Relaxed point defects in Li2Mg2Si3Te3Se6 (P1)

Each is one defect in a periodic cell, named by the atoms that it adds and removes. Nearby atoms may have rearranged, and its site needn't be the most stable one. Unless it was free, the lattice is the bulk crystal's, which may come from another functional.

Te in place of one Li atom (Li7Mg8Se24Si12Te13, charge -2, atomic moments summing to 0.6 μB), loosely relaxed in r2SCAN:
64
Lattice="-7.0292 0.0025 6.6955 7.0297 0.0047 6.696 3.0647 18.4955 0.0101" pbc="T T T"
Se -2.236 0.134 2.363
Se 1.063 6.364 2.415
Te 0.721 10.169 2.517
Te 4.578 16.449 2.532
Se 1.05 1.994 2.573
Se 0.793 14.384 2.553
Se 4.608 12.402 2.779
Si -1.14 1.977 3.006
Si 2.115 8.179 3.245
Li 2.099 4.229 3.277
Si 5.696 14.291 3.303
Mg -1.291 6.45 3.424
Li 2.126 12.414 3.519
Mg 1.869 16.537 3.545
Te -1.397 2.022 5.59
Te 5.587 2.493 5.723
Se 2.112 4.38 5.843
Te 1.927 8.062 5.827
Se 5.847 10.323 5.833
Se 5.628 18.291 5.784
Se -4.724 4.126 5.93
Se -1.341 6.004 5.938
Se 5.527 6.288 5.916
Se -1.188 10.213 5.853
Te -1.055 14.253 5.871
Te 5.855 14.472 5.878
Se 2.02 12.162 6.06
Se 2.265 16.483 6.07
Te -1.027 18.03 6.066
Si 4.275 4.499 6.365
Mg 1.336 1.978 6.486
Si -2.542 4.19 6.477
Si 4.433 16.523 6.511
Si 7.955 10.241 6.646
Si 0.935 10.263 6.628
Li 8.188 18.129 6.551
Mg -5.735 1.87 6.683
Si -2.59 16.12 6.67
Li -2.474 8.16 6.778
Li 4.511 8.385 6.826
Mg -2.571 12.072 6.918
Mg 4.456 12.181 6.903
Se 1.159 2.203 9.014
Te -2.358 3.887 8.988
Te 4.532 4.096 8.995
Se -2.179 0.087 9.145
Se 1.044 6.36 9.145
Te 4.626 16.487 9.13
Te 0.762 10.2 9.202
Se 0.769 14.398 9.225
Se -2.764 8.434 9.308
Se 4.26 8.414 9.369
Se 4.599 12.404 9.454
Si -0.737 1.543 10.012
Mg -1.393 6.372 10.019
Si 2.092 8.177 9.967
Si 5.692 14.297 9.958
Li 1.969 4.255 10.149
Li 2.12 12.454 10.251
Mg 1.982 16.5 10.281
Se 0.278 0.158 11.596
Te 1.894 8.024 12.533
Se 2.027 12.123 12.79
Se 2.297 15.679 12.816

Te in place of one Mg atom (Li8Mg7Se24Si12Te13, charge +4), loosely relaxed in r2SCAN:
64
Lattice="-7.0292 0.0025 6.6955 7.0297 0.0047 6.696 3.0647 18.4955 0.0101" pbc="T T T"
Se 1.123 6.392 2.33
Se 0.592 14.478 2.379
Te 4.406 16.608 2.38
Se -2.497 0.194 2.535
Te 0.827 10.236 2.524
Se 1.001 1.897 2.591
Se 4.564 12.406 2.9
Si -1.183 1.935 3.03
Si 5.493 14.426 3.144
Si 2.183 8.165 3.197
Mg -1.251 6.39 3.345
Li 1.905 4.168 3.364
Li 2.06 12.617 3.398
Mg 1.738 16.583 3.429
Te -1.366 2.016 5.63
Te 5.69 2.014 5.609
Se 6.584 9.468 5.6
Se 5.291 18.254 5.613
Se -0.982 10.522 5.67
Te -1.404 14.587 5.746
Se -1.83 18.335 5.663
Te 2.049 8.117 5.783
Te 5.723 14.661 5.831
Se 2.302 4.216 5.881
Se -4.701 4.255 5.86
Se -1.224 5.935 5.872
Se 5.741 5.905 5.867
Se 2.015 16.151 5.991
Se 1.927 12.437 6.113
Si 4.475 4.133 6.357
Si -2.528 4.191 6.367
Si -2.912 16.555 6.479
Si 1.057 10.274 6.594
Si 4.111 16.623 6.568
Mg -5.736 2.046 6.733
Mg 1.299 1.992 6.674
Li 0.502 18.153 6.711
Si 8.385 10.298 6.774
Te 4.398 12.246 6.784
Li 7.623 18.192 6.771
Li 4.64 7.945 6.904
Li -1.727 8.246 6.903
Mg -2.412 12.18 7.024
Te -2.511 4.023 8.962
Te 4.547 4.015 8.96
Se 1.069 6.316 9.039
Te 0.788 10.153 9.099
Te 4.42 16.73 9.132
Se -2.538 0.226 9.182
Se 0.982 1.875 9.231
Se 0.594 14.506 9.201
Se -2.695 8.49 9.292
Se 4.34 8.458 9.394
Se 4.4 12.584 9.374
Si -1.198 1.941 9.694
Si 2.163 8.112 9.787
Si 5.548 14.572 9.873
Li 1.94 4.111 10.041
Mg -1.337 6.407 10.028
Mg 1.722 16.665 10.124
Li 1.83 12.521 10.211
Te 1.657 7.933 12.411
Se 1.965 16.215 12.646
Se 2.238 12.187 12.732

Te in place of one Mg atom (Li8Mg7Se24Si12Te13, charge +2), loosely relaxed in r2SCAN:
64
Lattice="-7.0292 0.0025 6.6955 7.0297 0.0047 6.696 3.0647 18.4955 0.0101" pbc="T T T"
Se 0.997 6.521 2.408
Se 0.623 14.434 2.358
Te 4.463 16.568 2.363
Se -2.483 0.182 2.49
Te 0.879 10.209 2.506
Se 1.026 1.844 2.553
Se 4.478 12.434 2.681
Si -1.175 1.928 2.951
Si 5.539 14.364 3.145
Si 2.346 8.241 3.23
Li 1.794 4.12 3.391
Mg 1.772 16.53 3.361
Li 2.073 12.743 3.593
Te -0.757 7.922 3.952
Te 5.686 1.941 5.63
Te -1.318 2.055 5.583
Se -1.72 18.302 5.64
Se 5.278 18.289 5.65
Te 5.701 14.536 5.732
Te -1.303 14.553 5.74
Se 5.83 5.84 5.847
Te 1.926 8.058 5.795
Se -4.742 4.227 5.874
Se 2.36 4.155 5.889
Se -1.255 10.227 5.918
Se 5.775 10.214 5.884
Se 2.056 16.159 5.906
Se -1.268 6.011 6.072
Se 1.951 12.186 6.094
Si -2.569 4.147 6.327
Si 4.535 4.096 6.409
Si 7.906 10.287 6.544
Si -2.798 16.508 6.471
Si 4.203 16.486 6.459
Si 0.916 10.295 6.637
Mg -5.71 1.939 6.694
Mg 1.336 1.935 6.719
Li 4.81 7.988 6.684
Li 7.584 18.036 6.725
Li 0.6 18.106 6.697
Mg -2.678 12.3 6.815
Li -2.496 8.148 6.902
Mg 4.44 12.21 6.872
Te -2.506 3.978 8.936
Te 4.762 4.13 8.977
Se 1.18 6.301 9.026
Te 4.437 16.552 9.048
Se 4.164 8.628 9.147
Se 0.614 14.408 9.061
Se -2.44 0.149 9.18
Te 0.724 10.154 9.206
Se 1.023 1.925 9.271
Se -2.541 8.394 9.383
Se 4.531 12.421 9.432
Si -1.155 1.884 9.72
Si 5.554 14.378 9.852
Li 2.129 4.111 10.015
Mg -1.191 6.277 10.032
Si 2.038 8.139 9.962
Mg 1.772 16.479 10.082
Li 2.029 12.564 10.153
Te 1.919 8.063 12.515
Se 2.086 16.149 12.625
Se 1.891 12.21 12.747

Te in place of one Mg atom (Li8Mg7Se24Si12Te13, charge +3, atomic moments summing to 0.6 μB), loosely relaxed in r2SCAN:
64
Lattice="-7.0292 0.0025 6.6955 7.0297 0.0047 6.696 3.0647 18.4955 0.0101" pbc="T T T"
Se 1.088 6.395 2.348
Se 0.567 14.4 2.322
Te 4.427 16.637 2.339
Se -2.478 0.175 2.503
Se 0.999 1.933 2.567
Te 0.851 10.264 2.583
Se 4.578 12.481 2.865
Si -1.179 1.916 3.02
Si 5.561 14.486 3.128
Si 2.153 8.158 3.24
Mg 1.75 16.515 3.333
Li 1.898 4.186 3.366
Mg -1.279 6.381 3.368
Li 2.108 12.66 3.468
Te -1.373 2.017 5.628
Te 5.685 2.016 5.621
Se -1.724 18.368 5.634
Se 5.27 18.407 5.622
Se 6.542 9.506 5.68
Se -1.086 10.453 5.722
Te -1.344 14.607 5.706
Te 5.904 14.794 5.68
Te 1.987 8.105 5.816
Se 2.298 4.239 5.885
Se -4.718 4.265 5.885
Se -1.244 5.935 5.897
Se 5.723 5.923 5.905
Se 2.108 16.117 5.878
Se 1.93 12.357 6.174
Si 4.467 4.139 6.373
Si -2.543 4.181 6.372
Si 4.22 16.607 6.432
Si -2.817 16.594 6.45
Si 0.972 10.265 6.618
Mg -5.719 2.02 6.708
Mg 1.268 2.037 6.721
Li 0.594 18.074 6.695
Li 7.589 18.176 6.712
Si 8.357 10.352 6.818
Li 4.593 8 6.908
Li -1.802 8.238 6.939
Te 4.345 12.06 6.941
Mg -2.43 12.248 7.003
Te -2.516 4.005 8.972
Te 4.531 3.998 8.973
Se 0.633 14.51 9.036
Te 4.445 16.657 9.032
Se 1.049 6.307 9.077
Te 0.736 10.144 9.134
Se -2.496 0.198 9.167
Se 0.989 1.903 9.27
Se -2.719 8.457 9.343
Se 4.304 8.431 9.417
Se 4.363 12.486 9.493
Si -1.194 1.926 9.709
Si 2.122 8.127 9.812
Si 5.519 14.5 9.833
Li 1.933 4.127 10.073
Mg -1.352 6.39 10.063
Mg 1.769 16.598 10.066
Li 1.791 12.558 10.204
Te 1.626 7.981 12.438
Se 2.063 16.257 12.603
Se 2.186 12.236 12.751

Te in place of one Mg atom (Li8Mg7Se24Si12Te13, charge +1, atomic moments summing to 0.6 μB), loosely relaxed in r2SCAN:
64
Lattice="-7.0292 0.0025 6.6955 7.0297 0.0047 6.696 3.0647 18.4955 0.0101" pbc="T T T"
Se 1.045 6.403 2.371
Te 0.789 10.179 2.427
Se 0.636 14.423 2.361
Te 4.478 16.576 2.368
Se -2.457 0.158 2.54
Se 1.035 1.862 2.602
Se 4.482 12.46 2.663
Si -1.162 1.909 3.012
Si 5.551 14.365 3.14
Si 2.209 8.244 3.229
Mg 1.797 16.486 3.383
Li 1.839 4.12 3.45
Li 2.02 12.561 3.472
Te -1.028 7.296 3.771
Te -1.298 2.031 5.648
Te 5.711 1.969 5.689
Te 5.717 14.549 5.728
Te -1.287 14.568 5.725
Se -1.697 18.323 5.68
Se 5.314 18.311 5.683
Te 1.93 8.082 5.774
Se -1.243 10.296 5.784
Se 5.842 10.275 5.774
Se -4.696 4.223 5.941
Se 2.36 4.165 5.943
Se 5.808 5.909 5.909
Se 2.081 16.196 5.932
Se 1.977 12.185 6.007
Se -1.214 5.943 6.243
Si 4.541 4.139 6.433
Si -2.534 4.119 6.457
Si 7.962 10.327 6.53
Si -2.777 16.511 6.477
Si 4.233 16.499 6.473
Li 4.68 8.129 6.585
Si 0.882 10.31 6.553
Mg -5.683 1.954 6.742
Li 0.62 18.118 6.735
Mg 1.357 1.94 6.772
Li -2.423 8.261 6.83
Mg -2.614 12.24 6.794
Mg 4.439 12.181 6.809
Li 7.613 18.067 6.762
Te 4.699 4.065 9.01
Te -2.507 3.951 9.053
Se 1.135 6.322 9.062
Se 4.109 8.73 9.064
Te 0.651 10.189 9.13
Se 0.629 14.412 9.06
Te 4.466 16.578 9.059
Se -2.404 0.14 9.226
Se 1.039 1.957 9.324
Se -2.668 8.354 9.335
Se 4.499 12.469 9.37
Si -1.137 1.884 9.786
Si 5.559 14.382 9.835
Si 2.027 8.215 9.881
Li 2.082 4.181 10.08
Mg -1.228 6.348 10.077
Li 2.012 12.516 10.134
Mg 1.802 16.457 10.093
Te 1.973 8.119 12.444
Se 2.1 16.192 12.64
Se 1.961 12.245 12.697

Te in place of one Si atom (Li8Mg8Se24Si11Te13, charge +2), relaxed in r2SCAN:
64
Lattice="-7.0292 0.0025 6.6955 7.0297 0.0047 6.696 3.0647 18.4955 0.0101" pbc="T T T"
Te 4.506 16.605 2.337
Se 0.991 6.501 2.439
Se 0.71 14.406 2.358
Se -2.414 0.153 2.486
Se 1.013 1.994 2.586
Se 4.087 8.588 2.634
Se 4.537 12.456 2.564
Si -1.17 1.925 3.017
Si 5.578 14.382 3.083
Te 0.324 10.249 3.216
Li 1.872 4.27 3.355
Mg -1.382 6.393 3.403
Mg 1.84 16.508 3.367
Si 1.997 8.225 3.483
Li 2.099 12.568 3.592
Te -1.367 2.02 5.628
Te 5.679 2.023 5.629
Se 5.346 18.352 5.637
Se -0.832 10.223 5.665
Te 5.773 14.597 5.674
Te -1.135 14.699 5.701
Se -1.767 18.402 5.654
Se 5.875 10.309 5.774
Se 2.295 4.212 5.872
Se -4.697 4.295 5.875
Se 5.754 5.929 5.872
Se -1.225 5.952 5.934
Se 2.124 16.211 5.915
Te 2.102 7.974 6.012
Se 2.186 12.2 6.155
Si -2.513 4.191 6.386
Si 4.468 4.17 6.358
Si 4.276 16.546 6.432
Si -2.765 16.552 6.453
Mg 1.305 1.97 6.694
Mg -5.74 2.05 6.729
Si 1.251 10.253 6.724
Mg -2.39 12.375 6.679
Li 7.652 18.04 6.698
Li 0.564 18.111 6.709
Li -2.458 8.048 6.755
Li 4.764 8.13 6.83
Te 8.15 10.304 6.828
Mg 4.613 12.28 6.919
Te -2.518 4.008 8.977
Te 4.51 3.993 8.966
Se 0.655 14.441 9.004
Te 4.521 16.608 9.02
Se 0.929 6.276 9.086
Se -2.437 0.164 9.202
Te 0.671 10.122 9.211
Se 1.006 1.921 9.255
Se 4.209 8.377 9.333
Se 4.573 12.497 9.468
Si -1.169 1.923 9.718
Si 5.634 14.444 9.832
Si 2.044 8.061 9.871
Li 2.028 12.531 10.014
Mg 1.837 16.502 10.03
Li 1.889 4.148 10.055
Mg -1.459 6.535 10.057
Te 1.897 7.8 12.43
Se 2.133 12.427 12.626
Se 2.144 16.09 12.575

Te in place of one Si atom (Li8Mg8Se24Si11Te13, charge +1, atomic moments summing to 0.6 μB), relaxed in r2SCAN:
64
Lattice="-7.0292 0.0025 6.6955 7.0297 0.0047 6.696 3.0647 18.4955 0.0101" pbc="T T T"
Se 1.059 6.451 2.4
Se 0.695 14.415 2.382
Te 4.508 16.595 2.354
Se -2.409 0.153 2.497
Se 1.019 1.982 2.599
Se 4.539 12.464 2.659
Si -1.166 1.928 3.026
Te 0.503 10.238 2.956
Si 5.585 14.382 3.136
Li 1.899 4.262 3.363
Mg -1.303 6.42 3.389
Si 2.062 8.236 3.364
Mg 1.84 16.5 3.377
Li 2.083 12.536 3.579
Te -1.346 2.011 5.636
Te 5.689 2.024 5.635
Te 5.764 14.591 5.727
Te -1.187 14.657 5.724
Se 5.341 18.348 5.66
Se -1.725 18.374 5.67
Se -1.101 10.26 5.823
Se 5.832 10.352 5.762
Se -4.699 4.2 5.879
Se 2.304 4.202 5.881
Se -1.24 5.934 5.923
Se 5.756 5.94 5.871
Te 1.976 8.049 5.914
Se 2.122 16.21 5.928
Se 2.04 12.206 6.123
Si -2.52 4.173 6.384
Si 4.478 4.181 6.36
Si -2.759 16.542 6.465
Si 4.275 16.537 6.459
Mg -5.727 1.992 6.744
Mg 1.316 1.972 6.71
Li -2.456 8.104 6.746
Si 1.019 10.281 6.692
Li 0.595 18.109 6.712
Li 7.652 18.092 6.709
Li 4.676 8.169 6.751
Te 8.145 10.37 6.775
Mg -2.431 12.31 6.773
Mg 4.478 12.263 6.887
Te -2.495 4.013 8.983
Te 4.534 4.006 8.973
Se 0.996 6.271 8.993
Te 4.518 16.599 9.046
Se 0.662 14.431 9.055
Se -2.426 0.165 9.201
Te 0.772 10.106 9.242
Se 1.015 1.927 9.269
Se 4.286 8.355 9.262
Se -2.839 8.536 9.315
Se 4.555 12.483 9.44
Si -1.164 1.928 9.722
Si 2.131 8.034 9.841
Si 5.616 14.412 9.845
Mg -1.35 6.528 10.039
Mg 1.836 16.502 10.047
Li 1.896 4.177 10.053
Li 2.047 12.52 10.132
Te 1.938 7.722 12.347
Se 2.13 16.175 12.599
Se 2.102 12.604 12.728

Li in place of one Se atom (Li9Mg8Se23Si12Te12, charge +1), relaxed in r2SCAN:
64
Lattice="-7.0292 0.0025 6.6955 7.0297 0.0047 6.696 3.0647 18.4955 0.0101" pbc="T T T"
Se 1.067 6.406 2.35
Te 1.018 10.325 2.39
Se 0.572 14.44 2.388
Te 4.425 16.739 2.414
Se -2.44 0.214 2.57
Se 1.037 2.008 2.646
Se 4.435 12.668 2.795
Si -1.145 1.952 3.09
Si 2.15 8.178 3.206
Si 5.565 14.615 3.222
Li -1.657 10.721 3.346
Li 1.956 4.261 3.416
Mg -1.258 6.444 3.424
Mg 1.728 16.488 3.404
Li 1.918 12.739 3.546
Mg 4.477 12.105 5.441
Te -1.313 2.039 5.699
Te 5.715 2.032 5.697
Se 5.945 10.083 5.745
Te -1.348 14.608 5.742
Se 5.273 18.317 5.739
Se -1.717 18.372 5.703
Te 1.881 8.12 5.76
Te 5.769 14.625 5.792
Se 2.353 4.215 5.94
Se -1.241 10.4 5.889
Se -4.674 4.231 5.966
Se -1.226 5.975 5.952
Se 5.8 5.959 5.959
Se 2.059 16.183 5.953
Se 2.011 12.292 6.083
Si -2.495 4.199 6.435
Si 4.529 4.189 6.425
Si 8.057 10.316 6.501
Si 0.967 10.353 6.545
Si -2.788 16.557 6.505
Si 4.184 16.523 6.577
Li 4.582 8.107 6.709
Mg -5.68 1.997 6.785
Mg 1.346 1.983 6.786
Li -2.332 8.198 6.798
Li 0.587 18.105 6.769
Li 7.591 18.141 6.792
Mg -2.613 12.364 6.886
Te 4.564 4.04 9.039
Te -2.435 4.054 9.042
Se 0.598 14.574 9.049
Se 1.154 6.343 9.107
Te 0.714 10.133 9.103
Te 4.478 16.474 9.119
Se 4.331 8.425 9.247
Se -2.427 0.217 9.254
Se 1.045 1.959 9.342
Se -2.709 8.4 9.335
Si -1.135 1.952 9.78
Si 5.426 14.045 9.779
Si 2.154 8.192 9.913
Mg -1.213 6.459 10.119
Mg 1.85 16.578 10.134
Li 1.966 4.187 10.155
Li 1.579 12.552 10.151
Te 2.066 8.114 12.477
Se 2.027 12.237 12.593
Se 2.074 16.276 12.683

Li in place of one Se atom (Li9Mg8Se23Si12Te12, charge +3), loosely relaxed in r2SCAN:
64
Lattice="-7.0292 0.0025 6.6955 7.0297 0.0047 6.696 3.0647 18.4955 0.0101" pbc="T T T"
Se 1.079 6.392 2.299
Te 1.014 10.29 2.35
Se 0.516 14.544 2.365
Te 4.477 16.812 2.44
Se -2.468 0.202 2.553
Se 1.006 1.972 2.619
Se 4.282 12.724 2.782
Si -1.177 1.972 3.059
Si 2.167 8.14 3.176
Si 5.494 14.608 3.225
Li 1.941 4.249 3.379
Mg -1.228 6.356 3.404
Li -1.503 10.142 3.403
Mg 1.843 16.656 3.449
Li 1.78 12.703 3.644
Mg 4.441 12.031 5.385
Te -1.317 2.043 5.658
Te 5.725 2.038 5.654
Te 1.877 8.092 5.729
Se 5.936 10.074 5.731
Se -1.742 18.412 5.699
Se 5.34 18.37 5.715
Te 5.766 14.615 5.791
Se -4.663 4.285 5.926
Se 2.368 4.278 5.894
Se -1.172 5.947 5.935
Se 5.869 5.929 5.939
Se -1.211 10.388 5.864
Te -1.291 14.652 5.883
Se 2.078 16.221 5.985
Se 2.019 12.295 6.133
Si -2.49 4.21 6.407
Si 4.54 4.202 6.383
Si 4.237 16.579 6.434
Si 0.998 10.318 6.543
Si 8.051 10.294 6.456
Li 4.59 8.041 6.626
Si -2.83 16.664 6.557
Mg 1.333 2.082 6.722
Mg -5.697 2.1 6.767
Li -2.277 8.148 6.802
Li 0.596 18.207 6.754
Li 7.666 18.196 6.778
Mg -2.709 12.147 6.927
Te -2.455 4.033 9.011
Te 4.525 4.019 8.995
Se 0.527 14.53 9.046
Se 1.126 6.292 9.085
Te 0.696 10.068 9.072
Te 4.239 16.705 9.099
Se -2.47 0.211 9.234
Se 4.295 8.248 9.16
Se 1.027 1.886 9.279
Se -2.697 8.408 9.326
Si -1.155 1.951 9.748
Si 2.137 8.122 9.89
Li 1.944 4.143 10.131
Mg -1.225 6.44 10.106
Si 5.727 15.074 10.139
Li 1.471 12.448 10.156
Mg 1.592 16.572 10.25
Te 2.112 8.114 12.463
Se 1.983 12.277 12.61
Se 2.067 16.193 12.752

Li in place of one Se atom (Li9Mg8Se23Si12Te12, charge -1), relaxed in r2SCAN:
64
Lattice="-7.0292 0.0025 6.6955 7.0297 0.0047 6.696 3.0647 18.4955 0.0101" pbc="T T T"
Se 1.142 6.289 2.296
Te 0.782 10.129 2.353
Se 0.696 14.406 2.445
Te 4.412 16.48 2.512
Se 4.59 12.438 2.655
Se -2.426 0.118 2.779
Se 1.046 1.974 2.779
Si 2.154 8.137 3.111
Si -1.173 1.924 3.245
Mg -1.217 6.431 3.242
Si 5.656 14.326 3.225
Li 2.077 4.258 3.425
Li 2.089 12.425 3.413
Mg 1.725 16.432 3.63
Li 2.379 0.236 4.276
Te 1.937 8.044 5.678
Se -1.171 10.314 5.692
Se 5.866 10.276 5.726
Te -1.248 14.61 5.746
Te -1.375 2.198 5.786
Se 2.42 3.547 5.818
Se -5.002 4.264 5.804
Se 5.639 5.789 5.841
Se -1.329 6.058 5.758
Te 5.741 14.571 5.764
Se -1.547 18.362 5.914
Se 2.044 12.154 5.964
Te 5.826 1.744 6.127
Se 2.193 16.345 6.111
Si -2.811 4.391 6.27
Si 4.427 16.839 6.296
Si 4.527 3.944 6.471
Si 0.947 10.262 6.484
Si 8 10.26 6.47
Li 4.629 8.122 6.564
Si -2.679 16.55 6.585
Li -2.402 8.248 6.663
Mg -2.526 12.211 6.777
Mg 4.499 12.186 6.779
Mg -5.568 2.018 6.922
Li 7.728 17.904 7.094
Li 0.763 18.269 7.07
Mg 0.372 3.87 7.459
Te -2.486 3.913 8.749
Te 0.733 10.049 9.046
Te 4.614 16.683 9.023
Te 4.564 3.975 9.06
Se 0.989 6.136 9.101
Se 4.253 8.284 9.106
Se 0.706 14.433 9.082
Se 0.898 1.948 9.189
Se -2.701 8.356 9.249
Se 4.507 12.531 9.343
Se -2.396 0.121 9.622
Si 2.115 8.056 9.767
Si 5.572 14.447 9.804
Mg -1.458 6.239 10.002
Li 1.979 3.977 10.122
Li 2.021 12.426 10.086
Mg 1.958 16.467 10.124
Si -1.167 2.043 10.19
Te 1.937 8.027 12.346
Se 2.053 12.163 12.639
Se 2.223 16.182 12.7

Li in place of one Se atom (Li9Mg8Se23Si12Te12, charge -3), relaxed in r2SCAN:
64
Lattice="-7.0292 0.0025 6.6955 7.0297 0.0047 6.696 3.0647 18.4955 0.0101" pbc="T T T"
Se 1.14 6.323 2.366
Te 0.805 10.186 2.399
Se 0.744 14.497 2.49
Se 0.992 2.118 2.612
Te 4.313 16.799 2.633
Se -2.46 0.114 2.703
Se 4.549 12.717 2.761
Si -1.191 1.894 3.201
Mg -1.299 6.442 3.172
Si 2.161 8.179 3.153
Si 5.609 14.658 3.282
Li 2.149 4.237 3.441
Li 2.092 12.538 3.431
Mg 1.657 16.529 3.822
Li 2.466 0.573 4.023
Se -4.914 4.187 5.623
Si 4.181 17.32 5.621
Te -1.324 2.215 5.731
Se -1.465 6.188 5.666
Te 1.932 8.109 5.722
Se 2.425 3.349 5.82
Se 5.505 5.677 5.75
Se -1.183 10.357 5.82
Se 5.837 10.466 5.796
Te -1.117 14.463 5.794
Te 5.556 15.066 5.821
Se -1.564 18.303 5.871
Se 2.057 12.22 5.971
Te 5.762 1.49 6.154
Si -2.763 4.434 6.254
Se 2.087 16.578 6.264
Si 4.571 3.722 6.408
Si 7.976 10.372 6.515
Li 4.628 8.207 6.572
Si 0.957 10.34 6.554
Mg -5.621 1.952 6.743
Li -2.465 8.281 6.707
Si -2.622 16.436 6.664
Mg 4.509 12.461 6.815
Mg -2.519 12.298 6.904
Mg 1.247 1.264 6.978
Li 0.613 18.446 7.027
Li 7.437 16.615 7.577
Te -2.448 3.874 8.72
Te 4.552 3.947 8.995
Se 1.025 6.356 8.992
Se 4.249 8.403 9.132
Te 0.798 10.236 9.118
Se 0.662 14.579 9.135
Te 4.65 16.544 9.228
Se -2.686 8.359 9.296
Se 0.986 1.747 9.447
Se 4.588 12.483 9.37
Se -2.383 0.138 9.527
Li 1.854 4.063 9.829
Si 2.097 8.169 9.809
Mg -1.406 6.179 9.907
Si 5.614 14.41 9.976
Li 2.095 12.623 10.14
Mg 2.03 16.546 10.149
Si -1.178 2.006 10.219
Te 1.875 8.122 12.398
Se 2.263 16.145 12.645
Se 2.062 12.258 12.708

Li in place of one Se atom (Li9Mg8Se23Si12Te12, charge +2, atomic moments summing to 0.5 μB), loosely relaxed in r2SCAN:
64
Lattice="-7.0292 0.0025 6.6955 7.0297 0.0047 6.696 3.0647 18.4955 0.0101" pbc="T T T"
Se 1.075 6.399 2.31
Te 1.058 10.319 2.359
Se 0.542 14.514 2.382
Te 4.434 16.796 2.439
Se -2.453 0.206 2.55
Se 1.017 2.005 2.621
Se 4.329 12.739 2.786
Si -1.164 1.956 3.067
Si 2.159 8.156 3.185
Si 5.517 14.641 3.244
Li 1.946 4.26 3.386
Mg -1.239 6.355 3.405
Li -1.512 10.222 3.413
Mg 1.764 16.569 3.439
Li 1.825 12.764 3.621
Mg 4.466 12.076 5.397
Te -1.323 2.044 5.673
Te 5.717 2.033 5.67
Te 1.868 8.104 5.736
Se 5.957 10.074 5.707
Se -1.736 18.403 5.691
Se 5.302 18.358 5.706
Te 5.739 14.639 5.816
Se -4.668 4.264 5.934
Se 2.363 4.259 5.902
Se 5.844 5.938 5.945
Se -1.194 5.96 5.938
Se -1.239 10.398 5.915
Te -1.32 14.661 5.851
Se 2.055 16.22 5.981
Se 2.023 12.284 6.119
Si -2.493 4.207 6.413
Si 4.536 4.194 6.392
Si 0.982 10.332 6.549
Si 8.064 10.306 6.467
Si -2.819 16.633 6.545
Si 4.194 16.587 6.533
Li 4.585 8.07 6.618
Mg 1.337 2.042 6.731
Mg -5.692 2.056 6.765
Li -2.3 8.164 6.81
Li 0.581 18.17 6.763
Li 7.62 18.166 6.773
Mg -2.657 12.319 6.888
Te -2.462 4.043 9.015
Te 4.536 4.013 9.004
Se 1.123 6.296 9.084
Te 0.716 10.075 9.088
Se 0.549 14.564 9.061
Te 4.395 16.72 9.124
Se -2.47 0.227 9.244
Se 4.303 8.258 9.159
Se 1.019 1.951 9.289
Se -2.697 8.383 9.339
Si -1.16 1.958 9.756
Si 2.142 8.124 9.894
Si 5.511 14.585 9.967
Li 1.951 4.166 10.139
Mg -1.224 6.425 10.11
Li 1.492 12.495 10.147
Mg 1.741 16.592 10.17
Te 2.103 8.116 12.457
Se 1.995 12.265 12.592
Se 2.07 16.236 12.705

Li in place of one Se atom (Li9Mg8Se23Si12Te12, charge -2, atomic moments summing to 0.5 μB), loosely relaxed in r2SCAN:
64
Lattice="-7.0292 0.0025 6.6955 7.0297 0.0047 6.696 3.0647 18.4955 0.0101" pbc="T T T"
Se 1.129 6.339 2.419
Te 0.788 10.192 2.447
Se 0.736 14.481 2.467
Te 4.32 16.743 2.481
Se -2.462 0.154 2.592
Se 0.979 2.124 2.605
Se 4.554 12.682 2.752
Si -1.206 1.904 3.17
Si 2.162 8.198 3.201
Si 5.612 14.622 3.233
Mg -1.271 6.472 3.314
Li 2.047 4.259 3.529
Li 2.096 12.534 3.452
Mg 1.683 16.547 3.705
Li 2.418 0.423 3.843
Si 4.193 17.347 5.567
Te -1.293 2.139 5.732
Se -4.809 4.17 5.771
Se 5.535 5.756 5.829
Se -1.376 6.092 5.826
Te 1.949 8.113 5.767
Se -1.179 10.325 5.837
Se 5.838 10.461 5.824
Te -1.131 14.468 5.786
Te 5.525 15.073 5.76
Se -1.616 18.314 5.777
Se 2.352 3.496 5.938
Te 5.694 1.624 5.996
Se 2.04 12.22 5.993
Se 2.088 16.569 6.152
Si -2.64 4.308 6.332
Si 4.516 3.846 6.433
Si -2.669 16.436 6.547
Si 0.955 10.335 6.587
Si 7.972 10.379 6.562
Mg -5.672 1.919 6.735
Li 4.637 8.248 6.671
Li -2.464 8.256 6.742
Mg 4.496 12.454 6.821
Mg -2.523 12.267 6.895
Li 0.577 18.373 6.888
Mg 1.387 1.217 6.97
Li 7.359 16.492 7.503
Te -2.468 3.926 8.88
Te 4.566 3.996 9.031
Se 1.051 6.354 9.059
Se 0.663 14.542 9.081
Se 4.269 8.404 9.237
Te 0.787 10.225 9.154
Te 4.658 16.532 9.162
Se -2.692 8.394 9.317
Se -2.366 0.128 9.39
Se 1.005 1.836 9.434
Se 4.581 12.487 9.38
Si 2.107 8.184 9.876
Li 1.906 4.136 9.959
Mg -1.358 6.293 9.99
Si 5.611 14.41 9.965
Si -1.155 1.94 10.06
Mg 2.039 16.494 10.054
Li 2.085 12.6 10.153
Te 1.867 8.123 12.451
Se 2.214 16.177 12.563
Se 2.058 12.254 12.722
